Relaxed structures from a DFT study of the Σ13 (320)[001] symmetric tilt grain boundary in rock-salt TiN

They can include metastable forms and reference structures, such as a clean host or a free molecule. Learned potentials proposed many of the starting structures, and made any amorphous part.

One form of the boundary (42 N and 42 Ti atoms), relaxed in r2SCAN:
84
Lattice="4.2322 0 0 -2.1161 7.6297 0 0 0 25.5731" pbc="T T T"
Ti 3.174 0.782 0.015
N 1.058 3.727 0.553
Ti 3.174 3.718 0.573
N 1.058 6.624 1.117
Ti -1.058 6.662 1.128
Ti 1.058 1.987 1.722
N 3.174 2 1.756
N -1.058 4.871 2.314
Ti 1.058 4.881 2.349
Ti 3.174 0.219 2.801
N 1.058 0.196 2.87
Ti 3.174 3.12 3.612
N 1.058 3.172 3.589
Ti -1.058 6.013 4.03
N 1.058 6.031 4.052
Ti 1.058 1.312 4.544
N 3.174 1.417 4.664
N -1.058 4.325 5.434
Ti 1.058 4.302 5.545
Ti 1.058 7.304 5.548
N -1.058 7.313 5.617
Ti -1.058 5.864 6.949
N 1.058 5.817 6.978
N 1.058 2.867 7.182
Ti 3.174 2.966 7.251
N -1.058 7.45 8.266
Ti 1.058 7.441 8.31
N -1.058 4.526 8.607
Ti 1.058 4.57 8.607
Ti 1.058 1.692 8.916
N 3.174 1.638 9.114
Ti -1.058 6.245 9.903
N 1.058 6.248 9.891
N 1.058 3.315 10.342
Ti 3.174 3.287 10.327
N 1.058 0.402 11.01
Ti 3.174 0.412 11.044
N -1.058 5.061 11.612
Ti 1.058 5.092 11.588
Ti 1.058 2.154 12.139
N 3.174 2.169 12.158
Ti -1.058 6.847 12.802
N 1.058 6.838 12.763
N 1.058 3.903 13.34
Ti -1.058 3.912 13.36
N 1.058 1.006 13.903
Ti 3.174 0.968 13.914
N -1.058 5.63 14.543
Ti 1.058 5.643 14.508
Ti 1.058 2.749 15.135
N 3.174 2.759 15.101
Ti -1.058 7.411 15.588
N 1.058 7.433 15.656
Ti -1.058 4.509 16.399
N 1.058 4.458 16.376
N 1.058 1.599 16.839
Ti 3.174 1.616 16.816
Ti 1.058 6.317 17.331
N -1.058 6.213 17.451
N 3.174 3.304 18.221
Ti 1.058 0.326 18.335
Ti 1.058 3.328 18.331
N 3.174 0.317 18.403
Ti 3.174 1.766 19.736
N 1.058 1.812 19.765
Ti -1.058 4.664 20.037
N 1.058 4.763 19.969
Ti 1.058 0.189 21.097
N 3.174 0.18 21.053
Ti 1.058 3.06 21.394
N 3.174 3.104 21.393
Ti 1.058 5.937 21.703
N -1.058 5.992 21.901
N 1.058 1.382 22.678
Ti 3.174 1.384 22.69
Ti -1.058 4.343 23.113
N 1.058 4.314 23.128
Ti -1.058 7.218 23.831
N 1.058 7.228 23.796
Ti 1.058 2.538 24.375
N 3.174 2.569 24.399
N -1.058 5.461 24.945
Ti 1.058 5.476 24.925
N 1.058 0.792 25.55

One form of the boundary (124 N and 124 Ti atoms), relaxed in r2SCAN:
248
Lattice="6.3483 -7.6297 0 6.3483 7.6297 0 0 0 25.3379" pbc="T T T"
Ti 6.348 -2.887 0.145
N 4.237 -2.851 0.156
N 8.473 -2.851 0.158
Ti 4.248 4.744 0.157
Ti 8.475 4.738 0.159
N 6.36 4.783 0.163
N 6.358 -7.578 0.716
N 4.24 0.04 0.713
Ti 2.124 0.07 0.697
Ti 6.361 0.065 0.706
N 8.472 0.052 0.702
Ti 10.589 0.069 0.709
Ti 4.216 -4.609 1.304
N 6.349 -4.637 1.297
Ti 8.473 -4.643 1.266
N 4.251 2.978 1.296
Ti 6.383 3.005 1.28
N 8.473 3 1.328
N 2.126 -1.708 1.924
Ti 4.227 -1.722 1.946
N 6.349 -1.683 1.907
Ti 8.472 -1.699 1.905
N 10.593 -1.677 1.902
Ti 6.369 5.923 1.931
N 2.126 1.211 2.416
Ti 8.465 1.218 2.422
Ti 6.361 -6.385 2.467
Ti 4.248 1.225 2.464
N 6.358 1.217 2.46
N 10.59 1.226 2.47
N 8.471 -3.451 3.031
Ti 6.362 -3.434 3.025
Ti 4.227 4.198 2.999
N 4.232 -3.435 3.143
N 6.363 4.201 3.085
Ti 8.48 4.218 3.245
Ti 6.379 -0.561 3.744
Ti 10.577 -0.552 3.731
Ti 2.111 -0.504 3.679
N 4.245 -0.545 3.715
N 8.475 -0.521 3.697
N 6.35 7.095 3.703
N 6.343 -5.237 4.147
Ti 2.121 2.354 4.119
N 4.242 2.386 4.14
Ti 10.531 2.378 4.131
Ti 6.424 2.435 4.171
N 8.484 2.39 4.159
N 6.344 -2.224 4.94
N 10.584 -2.208 4.918
N 2.134 -2.2 4.994
Ti 4.192 -2.153 4.983
Ti 8.462 -2.127 5.109
Ti 6.41 5.363 5.076
Ti 6.34 -6.918 5.421
N 2.119 0.683 5.42
Ti 4.245 0.707 5.437
N 6.353 0.668 5.437
N 10.58 0.671 5.436
Ti 8.465 0.774 5.428
Ti 6.488 -4.044 5.71
N 8.463 -4.025 5.736
Ti 4.181 3.594 5.7
N 6.218 3.588 5.76
Ti 2.121 -0.901 6.663
Ti 6.337 -0.924 6.806
Ti 10.583 -0.91 6.783
N 4.214 -0.991 6.857
N 8.463 -0.986 6.875
N 6.367 6.635 6.855
N 6.336 -5.642 7.018
N 4.23 1.98 7.029
Ti 6.38 2.037 7.026
N 8.464 1.959 7.032
Ti 2.11 2.013 7.07
Ti 10.542 1.978 7.074
N 4.204 -4.077 8.222
N 6.349 3.512 8.333
Ti 8.455 3.458 8.333
Ti 6.326 -4.111 8.397
N 8.454 -4.119 8.352
Ti 4.218 3.505 8.415
Ti 6.356 -7.112 8.472
Ti 8.452 0.434 8.487
Ti 4.225 0.514 8.491
N 10.58 0.537 8.526
N 2.113 0.534 8.568
N 6.339 0.528 8.55
N 2.103 -2.376 9.242
N 6.331 -2.359 9.267
N 10.577 -2.363 9.267
Ti 4.2 -2.468 9.362
Ti 8.456 -2.459 9.372
Ti 6.355 5.161 9.368
N 6.335 -5.377 9.911
N 4.225 2.243 9.921
Ti 6.336 2.254 9.94
N 8.458 2.275 9.883
Ti 10.574 2.273 9.929
Ti 2.103 2.257 9.955
Ti 2.104 -0.656 10.32
Ti 6.348 -0.658 10.335
Ti 10.571 -0.652 10.326
N 4.22 -0.621 10.367
N 8.457 -0.614 10.38
N 6.34 7.014 10.373
N 4.218 -3.576 11.067
N 8.452 -3.571 11.077
Ti 4.228 4.064 11.149
N 6.344 4.051 11.07
Ti 8.456 4.08 11.131
Ti 6.332 -3.566 11.151
Ti 6.331 -6.524 11.605
N 2.104 1.082 11.645
Ti 4.226 1.09 11.619
N 6.343 1.088 11.638
Ti 8.46 1.114 11.598
N 10.572 1.097 11.633
N 2.107 -1.797 12.204
Ti 4.219 -1.794 12.189
N 6.336 -1.788 12.201
Ti 8.453 -1.795 12.198
N 10.574 -1.778 12.179
Ti 6.346 5.824 12.206
N 6.336 -4.783 12.832
Ti 4.222 -4.738 12.828
Ti 8.448 -4.744 12.826
N 4.223 2.851 12.827
Ti 6.348 2.887 12.814
N 8.459 2.851 12.825
Ti 2.107 -0.069 13.378
N 4.224 -0.052 13.371
Ti 6.336 -0.065 13.375
Ti 10.572 -0.07 13.366
N 8.456 -0.04 13.382
N 6.338 7.578 13.385
Ti 6.314 -3.005 13.949
Ti 4.223 4.643 13.935
N 4.223 -3 13.997
N 8.446 -2.978 13.965
N 6.348 4.637 13.966
Ti 8.48 4.609 13.973
Ti 6.328 -5.923 14.6
N 2.103 1.677 14.571
Ti 4.225 1.699 14.574
N 6.347 1.683 14.576
Ti 8.47 1.722 14.615
N 10.571 1.708 14.593
N 2.107 -1.226 15.139
Ti 4.231 -1.218 15.091
N 6.338 -1.217 15.128
Ti 8.449 -1.225 15.133
N 10.57 -1.211 15.084
Ti 6.335 6.385 15.136
Ti 8.47 -4.198 15.668
Ti 6.334 3.434 15.694
N 4.225 3.451 15.7
N 6.333 -4.201 15.754
N 8.464 3.435 15.812
Ti 4.216 -4.218 15.914
Ti 10.586 0.504 16.348
N 6.346 -7.095 16.372
N 4.222 0.521 16.365
N 8.452 0.545 16.384
Ti 2.119 0.552 16.4
Ti 6.317 0.561 16.413
Ti 2.165 -2.378 16.8
N 4.213 -2.39 16.828
Ti 6.272 -2.435 16.84
N 8.454 -2.386 16.809
Ti 10.576 -2.354 16.788
N 6.353 5.237 16.816
N 2.112 2.208 17.587
N 6.352 2.224 17.609
Ti 6.286 -5.363 17.745
Ti 8.505 2.153 17.652
N 10.562 2.2 17.663
Ti 4.234 2.127 17.778
Ti 4.232 -0.774 18.097
N 2.117 -0.671 18.105
N 6.344 -0.668 18.106
Ti 8.451 -0.707 18.106
N 10.578 -0.683 18.089
Ti 6.357 6.918 18.09
N 6.479 -3.588 18.429
Ti 8.516 -3.594 18.369
N 4.233 4.025 18.405
Ti 6.209 4.044 18.379
Ti 10.576 0.901 19.332
N 6.33 -6.635 19.524
Ti 2.113 0.91 19.452
Ti 6.36 0.924 19.475
N 4.233 0.986 19.544
N 8.482 0.991 19.526
Ti 2.154 -1.978 19.743
N 4.232 -1.959 19.701
Ti 6.317 -2.037 19.695
N 8.467 -1.98 19.698
Ti 10.586 -2.013 19.739
N 6.361 5.642 19.687
N 8.492 4.077 20.891
Ti 4.242 -3.458 21.002
N 6.347 -3.512 21.002
N 4.243 4.119 21.021
Ti 8.478 -3.505 21.084
Ti 6.37 4.111 21.066
Ti 6.341 7.112 21.141
N 2.116 -0.537 21.195
N 6.358 -0.528 21.219
Ti 8.472 -0.514 21.16
N 10.583 -0.534 21.237
Ti 4.244 -0.434 21.155
N 2.12 2.363 21.936
N 6.365 2.359 21.936
N 10.594 2.376 21.911
Ti 6.341 -5.161 22.036
Ti 4.24 2.459 22.041
Ti 8.497 2.468 22.031
Ti 2.122 -2.273 22.598
N 4.238 -2.275 22.552
Ti 6.36 -2.254 22.609
Ti 10.594 -2.257 22.624
N 8.471 -2.243 22.59
N 6.362 5.377 22.58
N 6.356 -7.014 23.042
N 4.24 0.614 23.049
N 8.477 0.621 23.036
Ti 2.125 0.652 22.994
Ti 6.349 0.658 23.004
Ti 10.593 0.656 22.989
N 6.352 -4.051 23.739
N 4.244 3.571 23.746
N 8.479 3.576 23.736
Ti 4.241 -4.08 23.8
Ti 8.469 -4.064 23.818
Ti 6.365 3.566 23.82
N 2.125 -1.097 24.302
Ti 4.236 -1.114 24.267
N 6.353 -1.088 24.307
Ti 8.47 -1.09 24.288
N 10.592 -1.082 24.314
Ti 6.365 6.524 24.274
N 2.123 1.778 24.848
Ti 6.351 -5.824 24.875
Ti 4.243 1.795 24.867
N 6.36 1.788 24.87
Ti 8.477 1.794 24.858
N 10.59 1.797 24.873

One form of the boundary (122 N and 122 Ti atoms), relaxed in r2SCAN:
244
Lattice="6.3483 -7.6297 0 6.3483 7.6297 0 0 0 24.9316" pbc="T T T"
N 2.128 -1.709 0.22
N 6.352 -1.703 0.233
N 10.592 -1.684 0.237
Ti 4.238 -1.719 0.284
Ti 8.467 -1.725 0.252
Ti 6.366 5.923 0.286
Ti 6.345 -6.418 0.802
N 2.123 1.177 0.769
Ti 4.251 1.204 0.786
N 6.363 1.188 0.775
Ti 8.475 1.219 0.81
N 10.584 1.201 0.79
Ti 6.348 -3.458 1.32
Ti 4.245 4.16 1.275
Ti 8.479 4.172 1.311
N 4.239 -3.464 1.391
N 8.47 -3.461 1.369
N 6.365 4.166 1.371
N 4.244 -0.542 2.028
N 8.47 -0.541 2.01
N 6.358 7.093 2.013
Ti 2.123 -0.568 2.071
Ti 6.363 -0.563 2.085
Ti 10.581 -0.564 2.071
Ti 2.123 2.392 2.427
N 6.352 -5.253 2.523
N 4.242 2.34 2.465
Ti 6.362 2.404 2.453
N 8.477 2.383 2.534
Ti 10.591 2.414 2.471
Ti 4.244 -2.355 3.186
N 2.136 -2.267 3.239
N 6.35 -2.267 3.246
Ti 8.447 -2.314 3.198
N 10.59 -2.252 3.203
Ti 6.387 5.303 3.17
Ti 6.364 -7.088 3.798
Ti 8.465 0.537 3.82
N 2.12 0.61 3.77
Ti 4.234 0.589 3.819
N 6.352 0.623 3.797
N 10.586 0.609 3.804
Ti 4.258 3.573 3.99
Ti 6.361 -4.111 4.126
N 8.466 -4.062 4.062
Ti 8.473 3.528 4.138
N 6.378 3.614 4.2
N 4.242 -4.008 4.289
N 6.339 -5.677 5.32
N 8.455 -1.057 5.321
N 4.233 -1.016 5.332
Ti 10.582 1.938 5.271
Ti 2.081 2.005 5.291
N 4.248 1.985 5.294
Ti 6.401 1.983 5.271
N 8.476 1.973 5.341
N 6.363 6.591 5.319
Ti 10.593 -1.025 5.408
Ti 2.108 -0.961 5.491
Ti 6.353 -0.972 5.518
N 8.571 -4.1 6.573
Ti 4.153 3.528 6.612
Ti 6.34 -6.962 6.823
N 2.111 0.615 6.832
N 6.354 0.611 6.832
N 10.579 0.575 6.826
Ti 4.233 0.66 6.82
Ti 8.471 0.663 6.821
N 2.122 -2.306 7.174
N 6.314 -2.275 7.211
Ti 8.399 -2.275 7.186
Ti 4.221 -2.195 7.228
N 10.593 -2.287 7.304
Ti 6.42 5.398 7.251
N 6.314 -5.338 8.106
Ti 2.021 2.324 8.121
N 4.23 2.298 8.128
Ti 6.417 2.289 8.139
N 8.472 2.292 8.093
Ti 10.57 2.267 8.154
Ti 2.103 -0.583 8.525
N 4.227 -0.632 8.51
Ti 6.36 -0.58 8.537
N 8.455 -0.615 8.547
Ti 10.567 -0.646 8.499
N 6.34 7.004 8.533
Ti 6.32 -3.491 8.935
Ti 8.47 4.14 8.9
N 4.223 -3.528 9.037
N 6.37 4.104 9.088
N 8.436 -3.52 9.176
Ti 4.23 4.102 9.25
Ti 6.338 -6.525 9.806
N 2.103 1.12 9.803
Ti 4.216 1.122 9.768
N 6.34 1.133 9.788
Ti 8.46 1.126 9.809
N 10.573 1.129 9.771
N 2.119 -1.813 10.285
Ti 4.22 -1.844 10.259
N 6.327 -1.803 10.286
Ti 8.431 -1.818 10.307
N 10.577 -1.769 10.32
Ti 6.372 5.797 10.275
Ti 4.223 -4.702 10.933
N 6.326 -4.735 10.908
N 4.223 2.881 10.938
Ti 6.369 2.912 10.93
N 8.468 2.903 10.909
Ti 8.425 -4.729 10.96
N 4.223 -0.06 11.517
Ti 2.108 -0.024 11.526
Ti 6.336 -0.015 11.518
N 8.451 -0.039 11.525
Ti 10.573 -0.029 11.507
N 6.346 7.571 11.53
Ti 6.328 -2.983 12.048
Ti 4.231 4.659 12.05
N 4.222 -2.954 12.073
N 8.453 -2.955 12.062
Ti 8.461 4.635 12.073
N 6.346 4.669 12.074
N 2.104 1.684 12.702
Ti 4.229 1.725 12.717
N 6.344 1.703 12.699
Ti 8.459 1.719 12.749
N 10.569 1.709 12.686
Ti 6.33 -5.923 12.752
N 6.333 -1.188 13.241
N 10.573 -1.177 13.234
N 2.113 -1.201 13.255
Ti 4.222 -1.219 13.276
Ti 8.445 -1.204 13.251
Ti 6.351 6.418 13.268
Ti 8.451 -4.16 13.741
Ti 4.217 -4.172 13.777
N 6.332 -4.166 13.837
N 4.227 3.461 13.835
Ti 6.349 3.458 13.786
N 8.457 3.464 13.857
N 6.339 -7.093 14.479
N 4.227 0.541 14.476
N 8.453 0.542 14.494
Ti 2.116 0.564 14.536
Ti 10.573 0.568 14.537
Ti 6.334 0.563 14.55
Ti 2.105 -2.414 14.937
Ti 6.334 -2.404 14.919
Ti 10.574 -2.392 14.893
N 8.454 -2.34 14.931
N 4.22 -2.383 15
N 6.345 5.253 14.989
Ti 6.31 -5.303 15.636
N 2.106 2.252 15.669
Ti 4.25 2.314 15.663
N 6.346 2.267 15.711
N 10.56 2.267 15.704
Ti 8.453 2.355 15.651
N 10.576 -0.61 16.236
N 2.11 -0.609 16.269
N 6.345 -0.623 16.263
Ti 8.463 -0.589 16.285
Ti 4.232 -0.537 16.286
Ti 6.332 7.088 16.264
Ti 8.438 -3.573 16.456
N 4.231 4.062 16.528
Ti 4.223 -3.528 16.604
Ti 6.336 4.111 16.592
N 6.318 -3.614 16.666
N 8.455 4.008 16.755
Ti 6.296 -1.983 17.737
Ti 2.114 -1.938 17.737
N 6.334 -6.591 17.785
N 4.221 -1.973 17.807
N 8.449 -1.985 17.759
Ti 10.615 -2.005 17.757
N 8.464 1.016 17.798
N 4.241 1.057 17.787
N 6.357 5.677 17.785
Ti 2.103 1.025 17.874
Ti 6.343 0.972 17.984
Ti 10.588 0.961 17.957
N 4.126 4.1 19.039
Ti 8.544 -3.528 19.077
Ti 4.225 -0.663 19.287
Ti 8.464 -0.66 19.286
N 2.118 -0.575 19.292
N 6.343 -0.611 19.298
N 10.586 -0.615 19.298
Ti 6.356 6.962 19.288
N 10.575 2.306 19.64
Ti 6.277 -5.398 19.717
Ti 8.475 2.195 19.693
Ti 4.297 2.275 19.651
N 6.383 2.275 19.676
N 2.104 2.287 19.77
Ti 2.126 -2.267 20.62
N 4.225 -2.292 20.559
Ti 6.279 -2.289 20.605
N 8.466 -2.298 20.594
Ti 10.675 -2.324 20.587
N 6.382 5.338 20.572
N 6.356 -7.004 20.998
Ti 2.129 0.646 20.965
N 4.241 0.615 21.013
Ti 6.337 0.58 21.003
N 8.47 0.632 20.976
Ti 10.594 0.583 20.991
Ti 4.226 -4.14 21.366
Ti 6.376 3.491 21.401
N 8.473 3.528 21.503
N 6.327 -4.104 21.554
N 4.26 3.52 21.642
Ti 8.466 -4.102 21.716
N 2.123 -1.129 22.237
Ti 8.48 -1.122 22.234
Ti 4.236 -1.126 22.275
N 6.357 -1.133 22.254
N 10.593 -1.12 22.269
Ti 6.358 6.525 22.272
Ti 6.325 -5.797 22.741
Ti 8.477 1.844 22.725
N 2.12 1.769 22.786
Ti 4.266 1.818 22.773
N 6.369 1.803 22.752
N 10.578 1.813 22.751
N 4.228 -2.903 23.374
Ti 6.328 -2.912 23.396
N 8.474 -2.881 23.403
Ti 4.271 4.729 23.426
N 6.371 4.735 23.374
Ti 8.474 4.702 23.399
N 6.351 -7.571 23.996
Ti 2.124 0.029 23.972
N 4.245 0.039 23.99
Ti 6.36 0.015 23.984
Ti 10.589 0.024 23.991
N 8.473 0.06 23.983
N 6.35 -4.669 24.54
Ti 8.466 -4.659 24.516
Ti 4.235 -4.635 24.539
N 4.244 2.955 24.528
Ti 6.368 2.983 24.514
N 8.475 2.954 24.539

One form of the boundary (86 N and 86 Ti atoms), relaxed in r2SCAN:
172
Lattice="8.4644 0 0 2.1161 7.6297 0 0 0 26.3618" pbc="T T T"
Ti 2.104 5.027 0.047
Ti 6.332 5.031 0.049
N 4.217 5.053 0.063
N 8.451 5.056 0.081
N 2.104 0.295 0.625
Ti 4.221 0.311 0.639
N 6.332 0.301 0.645
Ti 8.448 0.304 0.649
Ti 8.454 3.244 1.221
N 2.101 3.258 1.24
Ti 4.215 3.26 1.218
N 6.335 3.267 1.249
N 2.101 6.198 1.814
Ti 4.224 6.209 1.812
N 6.337 6.205 1.823
Ti 8.445 6.202 1.811
Ti 2.106 1.498 2.423
N 4.219 1.479 2.406
Ti 6.327 1.506 2.424
N 8.45 1.47 2.39
Ti 2.085 4.448 2.947
N 4.216 4.427 2.977
N 8.452 4.447 3.003
Ti 6.35 4.453 2.987
Ti 2.094 7.342 3.604
Ti 6.345 7.333 3.629
N 4.22 7.384 3.594
N 8.451 7.367 3.618
Ti 8.454 2.636 4.109
N 2.099 2.652 4.135
N 6.334 2.669 4.141
Ti 4.211 2.661 4.165
Ti 4.23 5.627 4.69
N 2.096 5.636 4.75
N 6.347 5.635 4.826
Ti 8.442 5.647 4.889
Ti 2.089 0.869 5.429
N 4.222 0.897 5.397
Ti 6.36 0.942 5.385
N 8.448 0.907 5.378
N 4.223 3.828 5.817
Ti 6.406 3.818 5.798
N 8.443 3.823 5.825
Ti 2.022 3.872 5.81
N 4.231 6.844 6.619
Ti 2.042 6.858 6.747
Ti 6.408 6.935 6.676
N 8.439 6.876 6.671
N 2.112 2.094 7.105
N 6.351 2.132 7.096
Ti 4.213 2.167 7.106
Ti 8.475 2.188 7.101
N 2.213 5.027 7.404
Ti 4.146 5.029 7.363
Ti 6.348 0.558 8.383
Ti 2.126 0.485 8.522
N 4.247 0.458 8.542
N 8.452 0.443 8.565
N 4.244 3.45 8.673
Ti 6.404 3.442 8.718
N 8.467 3.414 8.673
Ti 2.082 3.467 8.68
N 6.382 5.039 9.834
Ti 8.482 4.938 9.94
N 2.122 4.983 9.959
Ti 4.259 5 10.02
Ti 8.473 1.916 10.129
Ti 4.24 2 10.116
N 2.12 2.012 10.2
N 6.357 2.031 10.173
N 4.249 6.78 10.838
N 8.481 6.753 10.838
Ti 2.108 6.658 10.952
Ti 6.389 6.66 10.952
N 4.247 3.735 11.539
N 8.475 3.768 11.505
Ti 2.145 3.753 11.573
Ti 6.35 3.777 11.552
Ti 6.362 0.85 11.934
Ti 2.127 0.837 11.951
N 4.246 0.868 11.993
N 8.479 0.868 12.001
N 2.129 5.562 12.675
Ti 4.252 5.58 12.735
N 6.367 5.562 12.673
Ti 8.474 5.577 12.734
Ti 4.249 2.599 13.23
N 6.364 2.576 13.244
Ti 8.476 2.603 13.228
N 2.129 2.573 13.262
Ti 2.132 7.326 13.83
N 4.248 7.329 13.826
Ti 6.359 7.319 13.82
N 8.476 7.335 13.806
Ti 2.126 4.385 14.402
N 4.246 4.363 14.429
Ti 6.366 4.369 14.399
N 8.479 4.372 14.421
Ti 2.136 1.428 14.991
N 4.243 1.425 15.004
Ti 6.356 1.421 14.993
N 8.479 1.432 14.995
Ti 4.253 6.124 15.605
Ti 8.474 6.131 15.604
N 2.131 6.16 15.571
N 6.361 6.15 15.586
Ti 8.496 3.181 16.128
N 2.129 3.183 16.184
Ti 4.23 3.177 16.168
N 6.364 3.202 16.158
N 6.36 0.246 16.775
N 2.13 0.262 16.799
Ti 4.236 0.297 16.81
Ti 8.486 0.288 16.785
Ti 2.126 4.994 17.29
N 4.247 4.961 17.322
Ti 6.369 4.969 17.346
N 8.481 4.978 17.316
Ti 6.351 2.003 17.871
N 8.485 1.994 17.931
N 4.233 1.994 18.007
Ti 2.138 1.983 18.07
N 2.133 6.723 18.559
Ti 4.22 6.687 18.566
N 6.358 6.733 18.578
Ti 8.491 6.76 18.61
N 2.137 3.807 19.006
Ti 4.174 3.812 18.979
N 6.358 3.802 18.998
Ti 8.559 3.757 18.991
N 6.35 0.786 19.8
Ti 4.173 0.695 19.857
N 2.142 0.753 19.852
Ti 8.538 0.772 19.928
Ti 2.106 5.442 20.282
N 4.23 5.497 20.277
Ti 6.368 5.462 20.287
N 8.469 5.535 20.286
Ti 6.434 2.601 20.544
N 8.368 2.603 20.585
Ti 4.233 7.072 21.564
Ti 8.454 7.145 21.703
N 2.129 7.187 21.746
N 6.334 7.171 21.723
N 2.114 4.216 21.854
Ti 4.177 4.187 21.898
N 6.337 4.18 21.854
Ti 8.498 4.163 21.861
N 4.198 2.591 23.015
N 8.458 2.647 23.14
Ti 2.098 2.691 23.12
Ti 6.322 2.629 23.201
Ti 6.341 5.629 23.297
Ti 2.107 5.714 23.31
N 4.223 5.598 23.354
N 8.46 5.617 23.381
N 6.331 0.85 24.019
N 2.099 0.876 24.019
Ti 4.191 0.97 24.133
Ti 8.473 0.971 24.133
N 2.105 3.862 24.686
Ti 4.23 3.853 24.733
N 6.333 3.894 24.72
Ti 8.436 3.877 24.754
Ti 4.218 6.779 25.115
Ti 8.454 6.793 25.132
N 2.102 6.762 25.181
N 6.334 6.762 25.174
Ti 6.329 2.049 25.916
Ti 2.106 2.053 25.915
N 4.214 2.068 25.854
N 8.451 2.068 25.856

One form of the boundary (42 N and 42 Ti atoms), relaxed in r2SCAN:
84
Lattice="4.2322 0 0 -2.1161 7.6297 0 0 0 26.3023" pbc="T T T"
Ti 3.174 2.948 0.563
N 1.058 2.961 0.55
N 1.058 5.836 1.107
Ti -1.058 5.895 1.122
Ti 1.058 1.214 1.682
N 3.174 1.196 1.718
N -1.058 4.107 2.333
Ti 1.058 4.081 2.399
Ti 1.058 7.05 2.783
N -1.058 7.046 2.85
N 1.058 2.398 3.55
Ti 3.174 2.336 3.571
Ti -1.058 5.207 4.109
N 1.058 5.229 4.106
Ti 1.058 0.574 4.451
N 3.174 0.608 4.572
Ti 1.058 3.538 5.455
N 3.174 3.531 5.459
N -1.058 6.575 5.594
Ti 1.058 6.601 5.558
Ti -1.058 6.587 7.503
N 1.058 6.559 7.467
N 1.058 3.517 7.605
Ti 3.174 3.529 7.609
N 1.058 0.592 8.492
Ti 3.174 0.558 8.614
N -1.058 5.214 8.958
Ti 1.058 5.195 8.956
Ti 1.058 2.323 9.49
N 3.174 2.382 9.512
N 1.058 7.03 10.213
Ti -1.058 7.032 10.28
Ti -1.058 4.064 10.665
N 1.058 4.091 10.731
N 1.058 1.179 11.345
Ti 3.174 1.197 11.381
Ti 1.058 5.879 11.94
N -1.058 5.82 11.957
Ti 1.058 2.932 12.501
N 3.174 2.945 12.513
Ti -1.058 7.621 13.108
N 1.058 7.621 13.107
Ti -1.058 4.682 13.714
N 1.058 4.669 13.701
Ti 3.174 1.735 14.274
N 1.058 1.793 14.258
Ti 1.058 6.416 14.834
N -1.058 6.434 14.869
N 3.174 3.522 15.484
Ti 1.058 3.549 15.55
Ti 1.058 0.58 15.934
N 3.174 0.584 16.002
N 1.058 5.232 16.701
Ti -1.058 5.294 16.723
N 1.058 2.401 17.258
Ti 3.174 2.423 17.26
Ti 1.058 7.056 17.602
N -1.058 7.021 17.724
N -1.058 4.098 18.61
Ti 1.058 4.092 18.606
Ti 1.058 1.029 18.709
N 3.174 1.055 18.746
N 1.058 1.071 20.618
Ti 3.174 1.043 20.655
Ti -1.058 4.101 20.76
N 1.058 4.113 20.756
N 1.058 7.038 21.643
Ti -1.058 7.071 21.765
Ti 1.058 2.435 22.107
N 3.174 2.416 22.109
Ti 1.058 5.307 22.641
N -1.058 5.248 22.663
N 1.058 0.6 23.364
Ti 3.174 0.598 23.431
Ti 3.174 3.566 23.816
N 1.058 3.539 23.882
Ti -1.058 6.433 24.533
N 1.058 6.45 24.497
Ti 1.058 1.751 25.091
N 3.174 1.81 25.108
N -1.058 4.685 25.664
Ti 1.058 4.698 25.652
N 1.058 0.009 26.259
Ti 3.174 0.008 26.259

One form of the boundary (40 N and 40 Ti atoms), relaxed in r2SCAN:
80
Lattice="4.2322 0 0 -2.1161 7.6297 0 0 0 25.9285" pbc="T T T"
N 0 1.141 0.248
Ti 2.116 1.141 0.267
N 0 4.132 0.811
Ti 2.116 4.098 0.767
N 0 7.052 1.495
Ti 2.116 7.035 1.59
Ti 0 2.334 1.948
N 2.116 2.33 2
Ti 0 5.192 2.5
N 2.116 5.275 2.589
N 0 0.662 3.244
Ti 2.116 0.721 3.198
N 0 3.542 3.629
Ti 2.116 3.555 3.579
Ti 0 1.914 4.97
N 2.116 1.887 4.97
N 0 3.542 6.31
Ti 2.116 3.555 6.361
N 0 0.662 6.695
Ti 2.116 0.721 6.742
Ti 0 5.192 7.439
N 2.116 5.275 7.35
N 2.116 2.33 7.94
Ti 0 2.334 7.991
Ti 2.116 7.035 8.349
N 0 7.052 8.445
N 0 4.132 9.128
Ti 2.116 4.098 9.172
N 0 1.141 9.692
Ti 2.116 1.141 9.673
Ti 0 5.904 10.27
N 2.116 5.877 10.259
N 2.116 2.909 10.889
Ti 0 2.955 10.86
Ti 0 0 11.452
N 2.116 0 11.452
N 0 4.72 12.015
Ti 2.116 4.675 12.044
Ti 2.116 1.726 12.634
N 0 1.753 12.645
Ti 0 6.489 13.231
N 2.116 6.489 13.212
Ti 0 3.532 13.732
N 2.116 3.497 13.776
N 2.116 0.577 14.459
Ti 0 0.594 14.555
Ti 2.116 5.296 14.912
N 0 5.299 14.964
Ti 2.116 2.437 15.464
N 0 2.355 15.553
Ti 0 6.909 16.162
N 2.116 6.967 16.209
Ti 0 4.075 16.543
N 2.116 4.088 16.593
N 0 5.743 17.934
Ti 2.116 5.716 17.934
Ti 0 4.075 19.325
N 2.116 4.088 19.275
Ti 0 6.909 19.706
N 2.116 6.967 19.659
N 0 2.355 20.315
Ti 2.116 2.437 20.404
N 0 5.299 20.904
Ti 2.116 5.296 20.956
Ti 0 0.594 21.313
N 2.116 0.577 21.409
Ti 0 3.532 22.136
N 2.116 3.497 22.092
Ti 0 6.489 22.637
N 2.116 6.489 22.656
Ti 2.116 1.726 23.234
N 0 1.753 23.223
Ti 2.116 4.675 23.824
N 0 4.72 23.853
Ti 0 0 24.416
N 2.116 0 24.416
N 2.116 2.909 24.979
Ti 0 2.955 25.008
Ti 0 5.904 25.598
N 2.116 5.877 25.609
